Relaxed surfaces of YCu5 (P6/mmm)

Miller indices refer to the conventional cell with roughly a = 5.0 Å, c = 4.0 Å. A slab's termination, or an adsorbate's site, needn't be the most stable one. Unless it was free, the lattice is the bulk crystal's, which may come from another functional.

A (10-10) slab (20 Cu and 4 Y atoms), relaxed in r2SCAN with the first 12 atoms held:
24
Lattice="4.0327 0 0 0 4.9981 0 0 0 31.1711" pbc="T T F"
Cu 2.016 0 11.978
Y 0 2.499 11.978
Cu 0 0 13.421
Cu 2.016 1.25 14.143
Cu 2.016 3.749 14.143
Cu 0 2.499 14.864
Y 0 0 16.307
Cu 2.016 2.499 16.307
Cu 0 2.499 17.75
Cu 2.016 1.25 18.471
Cu 2.016 3.749 18.471
Cu 0 0 19.193
Y 0 0 7.726
Cu 2.016 2.499 7.708
Cu 0 2.499 9.106
Cu 2.016 1.229 9.794
Cu 2.016 3.769 9.794
Cu 0 0 10.534
Cu 2.016 0 20.627
Y 0 2.499 20.643
Cu 0 0 22.235
Cu 2.016 1.29 22.692
Cu 2.016 3.708 22.692
Cu 0 2.499 23.346

A (11-21) slab (50 Cu and 10 Y atoms), relaxed in r2SCAN:
60
Lattice="8.657 0 0 0 9.4885 0 0 0 25.9212" pbc="T T F"
Cu 0 0.472 7.954
Cu 3.004 3.456 8.739
Cu 5.653 3.456 8.739
Cu 1.405 8.14 8.706
Cu 7.252 8.14 8.706
Cu 2.147 1.055 8.779
Cu 6.51 1.055 8.779
Y 0 3.341 8.801
Cu 2.268 5.778 8.811
Cu 6.389 5.778 8.811
Y 4.328 8.11 8.83
Cu 0 6.43 9.74
Cu 4.328 1.681 9.756
Y 0 0.03 10.785
Cu 2.185 2.386 10.837
Cu 6.472 2.386 10.837
Cu 1.409 4.736 10.845
Cu 7.248 4.736 10.845
Y 4.328 4.764 10.848
Cu 2.167 7.122 10.833
Cu 6.49 7.122 10.833
Cu 2.915 9.487 10.868
Cu 5.742 9.487 10.868
Cu 0 2.999 11.88
Cu 4.328 7.747 11.903
Cu 1.455 1.311 12.947
Cu 7.202 1.311 12.947
Y 4.328 1.316 12.97
Cu 2.164 3.689 12.961
Cu 6.493 3.689 12.961
Y 0 6.061 12.951
Cu 2.874 6.066 12.974
Cu 5.783 6.066 12.974
Cu 2.164 8.433 12.961
Cu 6.493 8.433 12.961
Cu 4.328 4.378 14.042
Cu 0 9.119 14.018
Cu 2.162 0.255 15.089
Cu 6.495 0.255 15.089
Y 0 2.613 15.073
Cu 2.919 2.641 15.076
Cu 5.738 2.641 15.076
Cu 2.144 4.991 15.084
Cu 6.513 4.991 15.084
Y 4.328 7.347 15.136
Cu 1.413 7.378 15.054
Cu 7.244 7.378 15.054
Cu 4.328 0.947 16.182
Cu 0 5.696 16.165
Cu 2.06 1.599 17.11
Cu 6.597 1.599 17.11
Y 4.328 4.036 17.12
Cu 2.182 6.322 17.142
Cu 6.475 6.322 17.142
Y 0 8.756 17.091
Cu 1.324 3.921 17.182
Cu 7.333 3.921 17.182
Cu 2.923 8.725 17.215
Cu 5.734 8.725 17.215
Cu 4.328 6.905 17.967

A (0001) slab (20 Cu and 4 Y atoms), relaxed in r2SCAN with the first 12 atoms held:
24
Lattice="4.9981 0 0 -2.499 4.3285 0 0 0 29.4144" pbc="T T F"
Cu 2.499 0 11.683
Cu -1.25 2.164 11.683
Cu 1.25 2.164 11.683
Y 0 0 13.699
Cu 2.499 1.443 13.699
Cu 0 2.886 13.699
Cu 2.499 0 15.715
Cu -1.25 2.164 15.715
Cu 1.25 2.164 15.715
Y 0 0 17.732
Cu 2.499 1.443 17.732
Cu 0 2.886 17.732
Cu 2.499 0 7.719
Cu -1.25 2.164 7.719
Cu 1.25 2.164 7.719
Y 0 0 9.588
Cu 2.499 1.443 9.683
Cu 0 2.886 9.683
Cu 2.499 0 19.75
Cu -1.25 2.164 19.75
Cu 1.25 2.164 19.75
Y 0 0 21.613
Cu 2.499 1.443 21.763
Cu 0 2.886 21.763

A (11-20) slab (50 Cu and 10 Y atoms), relaxed in r2SCAN:
60
Lattice="8.0654 0 0 0 8.657 0 0 0 27.7952" pbc="T T F"
Cu 6.049 2.319 7.837
Cu 6.049 6.338 7.837
Cu 6.049 0 8.884
Cu 0.008 1.353 8.928
Cu 4.025 1.353 8.928
Cu 0.008 7.304 8.928
Cu 4.025 7.304 8.928
Y 4.143 4.328 8.977
Y 7.955 4.328 8.977
Cu 2.016 0 9.088
Cu 2.016 2.226 10.059
Cu 2.016 6.431 10.059
Cu 6.049 2.142 10.176
Cu 6.049 6.515 10.176
Cu 2.016 4.328 11.315
Y 0.022 0 11.411
Y 4.01 0 11.411
Cu 0.007 2.889 11.411
Cu 4.025 2.889 11.411
Cu 6.049 4.328 11.406
Cu 0.007 5.768 11.411
Cu 4.025 5.768 11.411
Cu 2.016 2.162 12.631
Cu 2.016 6.495 12.631
Cu 6.049 2.168 12.652
Cu 6.049 6.488 12.652
Cu 2.016 0 13.888
Cu 6.049 0 13.907
Cu 0 1.453 13.898
Cu 4.033 1.453 13.898
Y 0 4.328 13.898
Y 4.033 4.328 13.898
Cu 0 7.204 13.898
Cu 4.033 7.204 13.898
Cu 2.016 2.168 15.143
Cu 2.016 6.488 15.143
Cu 6.049 2.162 15.165
Cu 6.049 6.495 15.165
Y 4.055 0 16.384
Y 8.043 0 16.384
Cu 4.04 2.889 16.384
Cu 8.058 2.889 16.384
Cu 2.016 4.328 16.389
Cu 4.04 5.768 16.384
Cu 8.058 5.768 16.384
Cu 6.049 4.328 16.48
Cu 2.016 2.142 17.62
Cu 2.016 6.515 17.62
Cu 6.049 2.226 17.736
Cu 6.049 6.431 17.736
Cu 6.049 0 18.707
Y 0.111 4.328 18.818
Y 3.922 4.328 18.818
Cu 2.016 0 18.912
Cu 4.041 1.353 18.867
Cu 8.058 1.353 18.867
Cu 4.041 7.304 18.867
Cu 8.058 7.304 18.867
Cu 2.016 2.319 19.958
Cu 2.016 6.338 19.958

A (20-21) slab (60 Cu and 12 Y atoms), relaxed in r2SCAN:
72
Lattice="4.9981 0 0 0 18.307 0 0 0 26.7418" pbc="T T F"
Y 0 0.127 7.919
Cu 2.499 4.149 8.417
Cu 0 13.399 8.379
Cu 2.499 1.748 8.651
Cu 1.2 6.245 8.722
Cu 3.798 6.245 8.722
Cu 0 10.998 8.672
Cu 1.277 15.509 8.709
Cu 3.721 15.509 8.709
Cu 0 8.415 8.945
Cu 2.499 17.608 8.946
Y 2.499 12.732 9.546
Y 0 3.587 9.64
Cu 2.499 7.884 9.978
Cu 0 16.958 10.249
Cu 1.24 0.77 10.543
Cu 3.758 0.77 10.543
Cu 1.241 9.902 10.481
Cu 3.757 9.902 10.481
Cu 0 14.496 10.545
Cu 2.499 5.355 10.562
Cu 0 12.022 10.841
Cu 2.499 2.866 10.883
Y 0 7.108 11.401
Y 2.499 16.254 11.468
Cu 2.499 11.337 12.044
Cu 0 2.192 12.147
Cu 1.249 4.299 12.448
Cu 3.749 4.299 12.448
Cu 2.499 8.847 12.353
Cu 1.252 13.458 12.398
Cu 3.747 13.458 12.398
Cu 0 18.044 12.466
Cu 2.499 6.394 12.782
Cu 0 15.586 12.753
Y 0 10.65 13.332
Y 2.499 1.516 13.41
Cu 0 5.772 13.96
Cu 2.499 14.887 13.989
Cu 1.25 7.867 14.294
Cu 3.748 7.867 14.294
Cu 2.499 12.43 14.276
Cu 1.248 17.016 14.344
Cu 3.751 17.016 14.344
Cu 0 3.319 14.388
Cu 2.499 9.975 14.595
Cu 0 0.83 14.698
Y 2.499 5.059 15.341
Y 0 14.219 15.274
Cu 2.499 0.144 15.901
Cu 0 9.301 15.859
Cu 0 6.811 16.179
Cu 1.259 11.397 16.198
Cu 3.739 11.397 16.198
Cu 2.499 15.977 16.197
Cu 1.258 2.265 16.261
Cu 3.74 2.265 16.261
Cu 2.499 13.515 16.493
Cu 0 4.282 16.764
Y 2.499 8.579 17.102
Y 0 17.742 17.195
Cu 2.499 3.751 17.797
Cu 0 12.865 17.796
Cu 1.299 5.921 18.02
Cu 3.699 5.921 18.02
Cu 1.222 14.965 18.033
Cu 3.776 14.965 18.033
Cu 2.499 1.168 18.07
Cu 0 10.418 18.091
Cu 0 8.018 18.325
Cu 2.499 17.075 18.363
Y 2.499 12.039 18.823

A (30-31) slab (80 Cu and 16 Y atoms), relaxed in r2SCAN:
96
Lattice="9.9962 0 0 2.499 12.8491 0 0 0 26.168" pbc="T T F"
Cu 9.997 11.065 7.777
Cu 10.001 8.558 8.382
Y 5.035 0.086 8.496
Y 9.965 0.092 8.497
Cu 2.496 4.239 8.463
Cu 7.504 4.256 8.462
Cu 3.792 6.346 8.467
Cu 6.2 6.351 8.47
Cu 8.796 6.38 8.469
Cu 11.2 6.374 8.466
Cu 4.995 8.501 8.48
Cu 2.499 1.891 9.022
Cu 7.498 1.919 9.043
Cu 2.517 8.173 9.486
Cu 7.479 8.179 9.478
Y 4.993 3.83 9.731
Y 10.003 3.843 9.733
Cu 3.777 10.269 9.687
Cu 6.219 10.268 9.686
Cu 8.741 10.251 9.679
Cu 11.255 10.253 9.677
Cu 4.999 12.379 9.679
Cu 9.999 12.396 9.738
Cu 2.495 5.733 10.412
Cu 7.501 5.745 10.415
Cu 1.239 1.181 11.039
Cu 3.761 1.178 11.037
Cu 6.233 1.19 11.046
Cu 8.761 1.192 11.047
Y 4.999 7.582 11.014
Y 9.995 7.605 10.984
Cu 2.501 3.309 11.079
Cu 7.498 3.323 11.079
Cu 2.495 11.872 11.062
Cu 7.503 11.868 11.062
Cu 2.495 9.458 11.684
Cu 7.502 9.454 11.685
Cu 4.993 2.833 12.426
Cu 9.999 2.833 12.425
Cu 1.25 4.961 12.425
Cu 3.747 4.964 12.428
Cu 6.244 4.967 12.421
Cu 8.75 4.968 12.419
Cu 2.494 7.096 12.438
Y 4.999 11.387 12.388
Y 9.996 11.382 12.412
Cu 7.501 7.093 12.457
Cu 4.998 0.44 13.083
Cu 9.997 0.44 13.085
Cu 5.003 6.634 13.73
Cu 9.993 6.637 13.711
Cu 3.75 8.766 13.74
Cu 6.247 8.769 13.743
Cu 8.744 8.762 13.749
Cu 11.249 8.763 13.747
Cu 2.504 10.897 13.742
Cu 7.495 10.897 13.743
Y 2.498 2.343 13.78
Y 7.497 2.348 13.756
Cu 5.002 4.271 14.484
Cu 9.991 4.276 14.483
Cu 5.002 1.858 15.106
Cu 9.991 1.862 15.106
Cu 4.996 10.42 15.089
Cu 9.996 10.407 15.089
Cu 6.258 12.549 15.129
Cu 8.733 12.538 15.121
Cu 11.26 12.54 15.122
Cu 3.736 12.552 15.131
Y 2.498 6.147 15.154
Y 7.498 6.125 15.184
Cu 5.002 7.996 15.756
Cu 9.993 7.985 15.753
Cu 7.494 1.333 16.43
Y 2.504 9.9 16.437
Y 7.49 9.887 16.435
Cu 2.498 1.351 16.489
Cu 1.278 3.461 16.482
Cu 3.72 3.461 16.481
Cu 6.239 3.477 16.491
Cu 8.752 3.479 16.489
Cu 4.98 5.557 16.681
Cu 10.014 5.551 16.69
Cu 4.998 11.839 17.146
Cu 9.995 11.811 17.125
Y 5.029 0.789 17.671
Y 9.96 0.795 17.672
Cu 2.502 5.228 17.688
Cu 8.697 7.35 17.699
Cu 3.705 7.384 17.701
Cu 6.294 7.356 17.702
Cu 11.293 7.378 17.698
Cu 5.001 9.491 17.705
Cu 9.989 9.474 17.706
Cu 7.492 5.172 17.786
Cu 7.496 2.664 18.391

A (21-30) slab (35 Cu and 7 Y atoms), relaxed in r2SCAN with the first 18 atoms held:
42
Lattice="4.0327 0 0 0 13.2237 0 0 0 27.5701" pbc="T T F"
Y 0 0.945 11.74
Cu 2.016 7.556 11.74
Cu 0 11.335 12.285
Cu 2.016 3.306 12.558
Cu 2.016 9.918 12.558
Cu 0 8.501 12.831
Y 0 5.667 13.376
Cu 2.016 12.279 13.376
Cu 0 2.834 13.921
Cu 2.016 1.417 14.194
Cu 2.016 8.029 14.194
Cu 0 0 14.467
Cu 2.016 3.778 15.012
Y 0 10.39 15.012
Cu 0 7.556 15.557
Cu 2.016 6.14 15.83
Cu 2.016 12.751 15.83
Cu 0 4.723 16.103
Cu 2.016 2.597 7.794
Y 0 4.712 8.555
Cu 0 1.812 8.987
Cu 2.016 7.063 9.35
Cu 2.016 0.491 9.374
Cu 0 12.39 9.632
Cu 2.016 2.829 10.126
Y 0 9.412 10.156
Cu 0 6.603 10.664
Cu 2.016 11.723 10.846
Cu 2.016 5.173 10.914
Cu 0 3.783 11.217
Y 0 1.869 16.629
Cu 2.016 8.467 16.731
Cu 2.016 4.279 17.45
Cu 2.016 10.842 17.359
Cu 0 12.212 17.35
Cu 0 9.513 17.619
Cu 2.016 0.081 18.191
Y 0 6.563 18.239
Cu 0 3.72 18.863
Cu 2.016 2.371 18.996
Cu 0 1.024 19.198
Cu 2.016 4.845 19.73

A (21-31) slab (35 Cu and 7 Y atoms), relaxed in r2SCAN with the first 14 atoms held:
42
Lattice="6.4221 0 0 3.1196 8.961 0 0 0 25.4067" pbc="T T F"
Cu 7.009 3.425 11.187
Cu 4.771 2.39 11.44
Cu 2.532 1.354 11.693
Cu 2.826 3.764 12.198
Cu 4.386 8.244 12.198
Y 7.597 8.244 12.198
Cu 3.12 6.173 12.703
Cu 7.303 5.138 12.956
Cu 5.065 4.102 13.209
Cu 3.798 2.031 13.714
Y 7.009 2.031 13.714
Cu 5.358 6.512 13.714
Cu 5.652 8.921 14.219
Cu 3.413 7.886 14.472
Cu 3.086 0.084 7.79
Y 0.017 0.05 7.855
Cu 4.724 4.468 7.931
Cu 5.112 6.852 8.16
Cu 2.865 5.852 8.488
Cu 6.988 4.874 8.646
Cu 5.809 2.716 9.13
Y 2.58 2.765 9.133
Cu 7.335 7.256 9.123
Cu 4.474 0.687 9.713
Cu 5.344 8.577 9.949
Cu 3.098 7.572 10.228
Y 5.031 5.456 10.642
Cu 6.734 1.029 10.671
Cu 8.251 5.491 10.688
Cu 7.583 6.847 14.705
Cu 4.726 0.271 15.243
Y 3.133 4.763 15.179
Cu 6.31 4.762 15.208
Cu 5.031 2.593 15.896
Cu 2.743 1.671 15.968
Cu 0.494 0.673 16.224
Y 5.579 7.439 16.626
Cu 7.312 3.061 16.658
Cu 8.904 7.434 16.663
Cu 7.68 5.411 17.185
Cu 5.311 4.54 17.352
Cu 3.119 3.537 17.553
